Relaxed structures from a DFT study of the reaction MoO2Br2* + H* → MoO2Br* + HBr* on Mo(110) precovered with 5.3 H per nm²

They can include metastable forms and reference structures, such as a clean host or a free molecule. Learned potentials proposed many of the starting structures, and made any amorphous part.

A slab (H6Mo64), relaxed in rev-vdW-DF2 with the first 32 atoms held:
70
Lattice="10.9074 0 0 -3.6358 10.2836 0 0 0 22.5" pbc="T T F"
Mo 0 0 6
Mo 2.727 0 6
Mo 5.454 0 6
Mo 8.181 0 6
Mo -0.909 2.571 6
Mo 1.818 2.571 6
Mo 4.545 2.571 6
Mo 7.272 2.571 6
Mo -1.818 5.142 6
Mo 0.909 5.142 6
Mo 3.636 5.142 6
Mo 6.363 5.142 6
Mo -2.727 7.713 6
Mo 0 7.713 6
Mo 2.727 7.713 6
Mo 5.454 7.713 6
Mo 0.909 1.285 8.226
Mo 3.636 1.285 8.226
Mo 6.363 1.285 8.226
Mo 9.089 1.285 8.226
Mo 0 3.856 8.226
Mo 2.727 3.856 8.226
Mo 5.454 3.856 8.226
Mo 8.181 3.856 8.226
Mo -0.909 6.427 8.226
Mo 1.818 6.427 8.226
Mo 4.545 6.427 8.226
Mo 7.272 6.427 8.226
Mo -1.818 8.998 8.226
Mo 0.909 8.998 8.226
Mo 3.636 8.998 8.226
Mo 6.363 8.998 8.226
Mo 3.629 5.146 10.449
Mo 8.181 -0.001 10.463
Mo 10.906 -0.001 10.459
Mo -0.906 2.571 10.458
Mo 1.819 2.57 10.46
Mo 4.545 2.576 10.46
Mo 7.279 2.571 10.464
Mo -1.813 5.142 10.465
Mo 0.918 5.144 10.465
Mo 6.364 5.145 10.463
Mo 0.003 7.712 10.462
Mo 2.727 7.715 10.461
Mo 5.451 7.716 10.463
Mo 8.18 7.707 10.461
Mo -0.907 10.281 10.455
Mo 1.819 10.277 10.454
Mo 0.959 1.248 12.607
Mo 3.638 1.286 12.611
Mo 6.346 1.302 12.618
Mo 9.129 1.273 12.643
Mo 0.058 3.798 12.638
Mo 2.758 3.833 12.608
Mo 5.418 3.882 12.61
Mo -0.924 6.44 12.63
Mo 1.834 6.417 12.618
Mo 4.541 6.415 12.619
Mo 7.266 6.432 12.62
Mo -1.805 8.993 12.606
Mo 0.903 9.009 12.609
Mo 6.382 8.993 12.641
Mo 3.585 9.052 12.62
Mo 8.172 3.847 12.668
H 9.475 2.935 13.747
H 6.697 2.968 13.727
H 0.389 5.515 13.704
H 8.539 5.526 13.733
H 5.983 7.337 13.734
H 5.093 9.91 13.736
